Relaxed structures from a DFT study of an O vacancy near the interface of SiO2 on the polar faces of 4H-SiC

They can include metastable forms and reference structures, such as a clean host or a free molecule. Learned potentials proposed many of the starting structures, and made any amorphous part.

A periodic cell (C182H16O125Si240, charge +2), relaxed in HSE06:
563
Lattice="10.6704 11.089 0 -11.524 11.089 0 -0.8096 0.6209 25.9901" pbc="T T T"
C 4.056 4.618 0.517
C 3.624 15.723 0.528
C -7.915 7.64 0.639
C 3.153 7.62 0.641
C 4.481 12.722 0.632
C 0.962 5.29 0.735
C -4.951 6.859 0.72
C 6.143 6.864 0.714
C -2.872 9.048 0.676
C 8.264 9.033 0.706
C 2.282 10.553 0.748
C -0.716 11.216 0.747
C 7.533 12.124 0.727
C -3.589 12.155 0.736
C -6.633 12.729 0.725
C 0.547 16.401 0.74
C 1.869 2.384 0.812
C -1.086 3.04 0.796
C -1.922 6.055 0.799
C 0.155 8.289 0.795
C 5.288 9.815 0.779
C -8.78 10.551 0.805
C 10.428 11.187 0.777
C 1.442 13.472 0.76
C -1.527 14.157 0.789
C -4.505 14.986 0.796
C 6.595 14.972 0.778
C -2.344 17.167 0.814
C -0.247 19.373 0.824
C -5.796 9.829 0.899
Si 2.741 5.846 1.182
Si 3.183 13.978 1.247
Si 2.322 16.936 1.2
Si -3.245 7.323 1.347
Si 4.861 8.087 1.343
Si 1.871 8.814 1.347
Si -4.062 10.347 1.332
Si 7.02 10.323 1.279
Si 4.007 11.038 1.35
Si 6.157 13.253 1.339
Si -7.927 14.001 1.3
Si -5.798 16.222 1.315
Si 5.305 16.207 1.316
Si 0.589 3.58 1.421
Si -2.368 4.309 1.396
Si -0.239 6.58 1.435
Si -6.21 8.082 1.39
Si -1.143 9.508 1.359
Si -7.078 11.053 1.444
Si -10.084 11.755 1.423
Si 1.003 11.75 1.373
Si -4.944 13.279 1.379
Si 0.169 14.673 1.391
Si -2.799 15.421 1.402
Si -3.681 18.414 1.358
Si 1.452 19.901 1.377
Si -1.554 20.581 1.396
Si 9.196 12.446 1.508
Si -1.915 12.471 1.501
Si -0.661 17.673 1.461
C 2.742 5.839 3.131
C 2.322 16.937 3.135
C -3.226 7.321 3.228
C -6.225 8.066 3.25
C 4.866 8.072 3.221
C 1.89 8.803 3.23
C -1.114 9.524 3.244
C -4.064 10.32 3.225
C 7.023 10.309 3.192
C 4.018 11.034 3.229
C 6.157 13.233 3.225
C -7.918 13.992 3.203
C 3.183 13.985 3.164
C -5.807 16.201 3.208
C 5.295 16.197 3.204
C -3.657 18.409 3.237
C 0.606 3.609 3.288
C -2.37 4.351 3.264
C -0.232 6.57 3.287
C -7.075 11.039 3.294
C -10.064 11.753 3.287
C 1.024 11.756 3.251
C -1.934 12.484 3.333
C 9.168 12.471 3.338
C -4.941 13.243 3.256
C 0.183 14.701 3.263
C -2.797 15.451 3.27
C -0.654 17.66 3.305
C 1.475 19.891 3.25
C -1.533 20.607 3.27
Si 2.326 4.131 3.847
Si 4.437 6.342 3.833
Si 6.58 8.571 3.84
Si 4.875 14.468 3.844
Si 1.906 15.212 3.826
Si 4.018 17.422 3.845
Si 0.197 1.895 3.939
Si -0.665 4.845 3.901
Si -3.663 5.592 3.856
Si 1.487 7.07 3.852
Si -1.521 7.806 3.886
Si -4.504 8.571 3.854
Si -7.498 9.303 3.898
Si 3.593 9.306 3.863
Si 0.605 10.025 3.874
Si 8.713 10.747 3.906
Si -2.371 10.757 3.912
Si -5.358 11.524 3.893
Si 5.73 11.513 3.856
Si -8.354 12.273 3.895
Si 2.744 12.263 3.852
Si -0.226 12.986 3.921
Si -3.234 13.728 3.901
Si 7.86 13.716 3.89
Si -6.223 14.481 3.866
Si -1.088 15.933 3.902
Si -4.096 16.687 3.863
Si 1.063 18.158 3.869
Si -1.953 18.891 3.9
Si 0.18 21.111 3.9
C 2.335 4.127 5.747
C -3.66 5.596 5.744
C 4.446 6.343 5.731
C 1.487 7.072 5.744
C -4.51 8.565 5.743
C 6.582 8.564 5.734
C 5.733 11.503 5.746
C 4.88 14.466 5.74
C 1.911 15.214 5.732
C -4.088 16.685 5.75
C 4.022 17.429 5.737
C 0.193 1.895 5.805
C -0.663 4.85 5.774
C -1.518 7.809 5.766
C -7.495 9.302 5.778
C 3.599 9.303 5.755
C 0.613 10.029 5.767
C -2.374 10.757 5.785
C 8.716 10.752 5.781
C -5.358 11.507 5.772
C -8.348 12.263 5.782
C 2.748 12.26 5.752
C -0.232 12.987 5.792
C -3.232 13.722 5.776
C 7.862 13.718 5.767
C -6.217 14.47 5.757
C -1.086 15.937 5.775
C 1.063 18.161 5.755
C -1.946 18.895 5.775
C 0.189 21.116 5.785
Si 0.632 3.63 6.388
Si -2.376 4.359 6.373
Si 2.756 5.846 6.388
Si -0.221 6.579 6.371
Si -3.234 7.326 6.365
Si -6.214 8.064 6.381
Si 4.877 8.067 6.37
Si 1.9 8.798 6.386
Si -1.09 9.531 6.401
Si -4.082 10.278 6.405
Si 7.006 10.276 6.394
Si -7.065 11.027 6.407
Si 4.029 11.024 6.386
Si -10.05 11.756 6.417
Si 1.048 11.756 6.4
Si -1.948 12.486 6.391
Si 9.143 12.482 6.389
Si -4.942 13.229 6.39
Si 6.152 13.222 6.374
Si -7.917 13.985 6.401
Si 3.18 13.978 6.384
Si 0.209 14.716 6.382
Si -2.802 15.451 6.378
Si -5.8 16.202 6.367
Si 5.3 16.195 6.362
Si 2.332 16.929 6.389
Si -0.648 17.666 6.376
Si -3.667 18.416 6.365
Si 1.475 19.885 6.402
Si -1.521 20.618 6.405
C -2.369 4.356 8.247
C -0.213 6.583 8.244
C -3.235 7.332 8.236
C -5.8 16.202 8.245
C 5.298 16.198 8.24
C -0.64 17.671 8.247
C -3.665 18.422 8.236
C 0.642 3.629 8.26
C 2.757 5.843 8.281
C -6.21 8.064 8.269
C 4.883 8.064 8.263
C -9.191 8.797 8.285
C 1.904 8.797 8.275
C -1.087 9.535 8.282
C -4.082 10.28 8.29
C 7.01 10.279 8.282
C -7.063 11.022 8.295
C 4.03 11.02 8.281
C -10.047 11.759 8.3
C 1.049 11.759 8.288
C -1.948 12.481 8.259
C 9.146 12.479 8.256
C -4.944 13.217 8.266
C 6.151 13.212 8.253
C -7.912 13.977 8.293
C 3.184 13.972 8.28
C 0.217 14.716 8.257
C -2.795 15.447 8.252
C 2.331 16.929 8.28
C -1.515 20.624 8.283
Si -1.059 3.104 8.847
Si -1.934 6.113 8.822
Si -1.484 14.195 8.849
Si -4.533 14.949 8.839
Si 6.564 14.943 8.831
Si -2.363 17.205 8.823
Si 1.052 5.348 8.911
Si -4.932 6.828 8.886
Si -7.908 7.564 8.917
Si 3.186 7.567 8.915
Si 0.197 8.301 8.9
Si -2.8 9.045 8.904
Si -5.787 9.784 8.925
Si 5.305 9.784 8.918
Si -8.765 10.523 8.921
Si 2.329 10.522 8.912
Si -11.764 11.266 8.909
Si -0.664 11.266 8.908
Si -3.649 12.008 8.919
Si 7.444 12.005 8.912
Si -6.641 12.743 8.945
Si 4.454 12.739 8.934
Si -9.616 13.492 8.927
Si 1.482 13.488 8.922
Si -7.491 15.7 8.921
Si 3.606 15.694 8.915
Si 0.625 16.434 8.911
Si -5.362 17.921 8.887
Si -0.23 19.389 8.902
Si -3.231 20.135 8.9
C -1.042 3.091 10.704
C -1.932 6.118 10.668
C -1.469 14.181 10.708
C -4.539 14.937 10.687
C 6.559 14.932 10.678
C -2.359 17.209 10.668
C 1.054 5.343 10.817
C -4.928 6.827 10.778
C -7.9 7.565 10.817
C 3.193 7.568 10.818
C 0.194 8.294 10.788
C -2.8 9.043 10.796
C -5.784 9.784 10.826
C 5.308 9.783 10.821
C -8.763 10.525 10.806
C 2.326 10.523 10.8
C -11.764 11.273 10.796
C -0.667 11.273 10.799
C -3.644 12.011 10.826
C 7.452 12.008 10.817
C -9.613 13.501 10.828
C 1.483 13.496 10.828
C -7.483 15.7 10.824
C 3.613 15.693 10.819
C 0.628 16.43 10.817
C -5.356 17.917 10.78
C -0.23 19.383 10.789
C -3.228 20.132 10.791
C -6.641 12.742 10.869
C 4.454 12.736 10.86
Si -2.363 4.351 11.084
Si -2.789 15.443 11.089
Si -1.511 1.423 11.445
Si -5.323 5.088 11.377
Si -0.256 6.56 11.393
Si -3.212 7.296 11.382
Si -9.195 8.798 11.412
Si 1.896 8.798 11.413
Si -1.082 9.541 11.394
Si -4.073 10.279 11.438
Si 7.021 10.277 11.431
Si -10.049 11.766 11.4
Si 1.046 11.763 11.409
Si 6.18 13.249 11.442
Si -4.915 13.254 11.448
Si -5.75 16.181 11.388
Si 2.342 16.93 11.448
Si -0.682 17.649 11.39
Si -3.64 18.387 11.381
Si -1.511 20.63 11.388
Si 0.605 3.623 11.451
Si 2.766 5.845 11.452
Si -6.191 8.058 11.453
Si 4.904 8.056 11.454
Si -7.067 11.002 11.479
Si 4.02 10.997 11.472
Si -1.935 12.513 11.451
Si -7.921 13.993 11.497
Si 3.177 13.984 11.495
Si 0.179 14.709 11.453
C -2.354 4.334 12.806
C -2.779 15.427 12.812
C -5.274 5.075 13.252
C -0.282 6.529 13.294
C -3.192 7.264 13.276
C -9.209 8.796 13.285
C 1.88 8.794 13.289
C -1.079 9.554 13.265
C -4.07 10.278 13.329
C 7.024 10.275 13.318
C -10.043 11.769 13.255
C 1.048 11.766 13.27
C -5.7 16.166 13.27
C -0.708 17.619 13.287
C -3.617 18.355 13.275
C -1.505 20.644 13.255
C -1.515 1.448 13.417
C 0.568 3.629 13.402
C 2.79 5.858 13.359
C 4.928 8.046 13.39
C -6.171 8.055 13.389
C -7.062 10.988 13.409
C 4.017 10.977 13.396
C -1.941 12.539 13.425
C -4.896 13.267 13.382
C 6.198 13.259 13.373
C 0.142 14.714 13.406
C 2.365 16.945 13.355
C -7.935 14.013 13.458
C 3.162 14.001 13.46
Si -0.902 4.79 13.836
Si -3.456 5.431 13.779
Si -1.498 7.808 13.839
Si -1.323 15.882 13.837
Si -3.88 16.525 13.785
Si -1.923 18.9 13.836
Si -2.739 2.877 13.863
Si -6.529 6.297 13.903
Si 4.563 6.294 13.92
Si 1.424 7.069 13.891
Si -4.429 8.52 13.947
Si 6.669 8.522 13.947
Si -10.476 10.045 13.861
Si 0.619 10.042 13.88
Si -2.361 10.774 13.929
Si 8.732 10.771 13.921
Si 5.744 11.51 13.949
Si -3.161 13.97 13.866
Si 4.931 14.498 13.946
Si 0.997 18.16 13.881
Si 0.22 1.878 13.969
Si 2.252 4.195 14.037
Si -7.527 9.223 14.01
Si 3.567 9.206 14.004
Si -5.336 11.522 13.965
Si -8.358 12.242 13.951
Si 2.732 12.229 13.97
Si -0.209 12.966 13.992
Si -6.17 14.501 13.957
Si 1.832 15.277 14.024
C -2.376 4.402 15.121
C -2.798 15.494 15.126
H 1.267 7.141 15.34
H 0.818 18.239 15.325
O -6.25 6.175 15.529
O -1.557 7.937 15.473
O -10.426 10.218 15.502
O 0.659 10.21 15.532
O -1.981 19.025 15.468
O 0.411 1.668 15.628
O 4.809 6.15 15.556
O -4.108 8.555 15.583
O 6.991 8.551 15.58
O 3.367 8.899 15.617
O -7.713 8.985 15.638
O -2.361 10.509 15.568
O 8.735 10.502 15.553
O 5.622 11.499 15.566
O -5.381 11.563 15.601
O -8.57 12.133 15.584
O 2.502 12.108 15.61
O -6.003 14.699 15.597
O 5.117 14.717 15.575
O 1.605 15.546 15.649
O 2.018 4.476 15.66
O -0.035 12.754 15.653
Si -2.613 8.991 16.112
Si -3.038 20.08 16.111
H -2.393 4.441 16.206
Si -10.011 11.648 16.167
Si 1.054 11.648 16.196
H -2.81 15.536 16.211
Si -6.328 15.987 16.518
Si 4.822 16.016 16.488
Si 2.051 16.254 17.032
O 2.073 17.854 16.98
H -0.702 1.692 17.1
Si 2.414 5.12 17.098
O 2.44 6.74 17.11
Si 3.119 8.217 17.068
Si -8.03 8.271 17.062
Si 5.795 11.808 17.12
Si -5.242 11.736 17.171
O 7.026 12.833 17.285
O -7.625 15.66 17.423
O 3.519 15.688 17.384
O -3.922 12.691 17.451
O -4.76 5.298 17.618
O -2.361 8.933 17.691
O 4.468 12.528 17.733
O -5.239 16.299 17.677
O -2.787 20.005 17.684
O 4.554 8.143 17.789
O -9.93 11.511 17.766
O 1.067 11.526 17.837
O -6.627 8.219 17.859
O -9.137 9.06 17.938
O -4.955 10.309 17.863
O 6.064 10.383 17.857
O -6.526 12.442 17.852
O -1.095 1.469 17.953
O 2.163 9.169 17.966
O 1.533 4.545 18.329
O 1.185 15.802 18.32
Si 8.173 13.207 18.355
O -2.35 3.736 18.458
O -2.11 6.424 18.6
Si 5.567 9.054 18.637
H -0.696 12.514 18.564
O -2.79 14.845 18.57
Si -5.505 9.015 18.671
Si -3.12 13.291 18.66
O -2.58 17.555 18.748
Si -9.718 10.287 18.81
Si -2.7 7.903 18.883
Si 1.522 10.311 18.878
Si -3.155 19.072 18.937
O -4.311 7.995 19.047
O -1.578 12.499 18.981
Si 4.213 13.321 19.121
O -4.76 19.143 19.063
Si -5.129 5.029 19.21
Si -6.934 13.213 19.227
O -8.481 13.644 19.252
O 2.682 13.812 19.289
Si -5.657 16.046 19.26
Si -2.333 5.034 19.419
O -5.949 14.46 19.435
O 5.195 14.551 19.353
Si -2.838 16.181 19.547
Si 1.917 3.642 19.63
O 0.142 9.852 19.579
Si 1.644 14.978 19.634
O -0.433 21.103 19.577
H -6.199 5.888 19.709
H -6.734 16.897 19.748
O 7.695 12.554 19.757
O -6.159 9.565 20.036
O 4.831 9.555 19.973
O -8.63 10.594 19.973
O -3.79 5.229 20.098
O 2.512 10.718 20.107
O -3.539 12.687 20.129
O 0.273 14.275 20.125
O 0.569 2.924 20.168
O -2.001 8.441 20.232
O -4.319 16.276 20.16
O 4.565 12.265 20.278
O -2.501 19.668 20.271
O -6.637 12.176 20.437
O -1.219 4.825 20.561
Si -7.163 10.667 20.618
Si -0.889 9.465 20.745
Si 4.063 10.787 20.652
Si -2.059 12.28 20.67
O -1.751 15.913 20.706
Si -1.479 20.807 20.768
O 2.486 4.556 20.871
O 2.141 15.928 20.879
Si -0.484 3.549 21.245
O -1.69 10.837 21.16
O 9.195 10.991 21.27
Si 8.202 12.271 21.254
Si -0.739 14.794 21.274
O -1.518 13.419 21.632
O -1.574 2.463 21.697
O 1.122 6.593 21.77
O 0.696 17.932 21.776
O -0.159 8.885 22.045
O -0.675 20.193 22.034
Si 1.702 5.132 22.17
O -7.176 10.343 22.202
O 4.497 10.706 22.211
O 6.893 12.061 22.201
Si 1.342 16.501 22.176
O 0.439 4.132 22.46
O 0.127 15.435 22.472
Si 0.253 7.507 22.775
Si -0.2 18.855 22.757
Si 5.602 11.554 23.065
O -1.093 6.707 23.208
O -1.469 17.964 23.252
O 2.571 5.341 23.516
O 2.143 16.776 23.549
Si -6.759 10.773 23.658
O 4.765 12.685 23.841
O -6.726 12.326 23.968
O 0.784 19.307 23.994
O -2.235 4.401 24.104
O 1.179 7.801 24.064
O -2.655 15.603 24.112
O -5.294 10.41 24.196
O 3.525 14.782 24.194
O -1.269 1.987 24.336
O -6.041 5.985 24.342
O -4.38 8.187 24.303
O 3.93 8.21 24.291
O -7.082 8.283 24.275
O 2.264 10.07 24.311
O -2.647 10.556 24.275
O 6.164 10.668 24.281
O -0.11 11.217 24.341
O -1.81 13.175 24.294
O -7.241 14.752 24.288
O -6.453 17.097 24.318
O -4.861 19.344 24.301
O -2.807 21.445 24.347
O -8.373 10.306 24.445
O -11.052 11.101 24.379
O 2.145 12.622 24.354
Si -1.494 5.817 24.492
O -9.106 12.837 24.498
Si -1.897 17.019 24.495
Si -7.8 16.22 24.631
Si 3.228 16.268 24.65
Si 3.582 13.283 24.74
Si 5.305 7.527 24.841
Si 2.424 8.538 24.785
Si -8.578 8.602 24.823
Si -3.935 9.702 24.809
Si 7.302 9.682 24.842
Si -5.739 7.482 24.859
Si 1.411 11.289 24.896
Si 9.659 11.577 24.909
Si -1.57 11.674 24.872
Si -7.584 13.329 24.879
Si -9.611 11.4 24.999
Si -2.258 3.074 25.06
Si -2.759 14.254 25.056
O -0.092 5.622 25.32
O -4.115 13.249 25.339
O 7.061 13.189 25.34
O -0.483 16.823 25.306
O -2.541 6.703 25.357
O -2.949 17.885 25.373
H 0.974 3.034 25.712
H -0.663 8.857 25.69
H 4.455 10.439 25.676
H 0.556 14.105 25.656
H -5.285 15.588 25.693
H 5.827 15.586 25.674
H -1.077 19.947 25.721
H -6.595 10.465 25.815
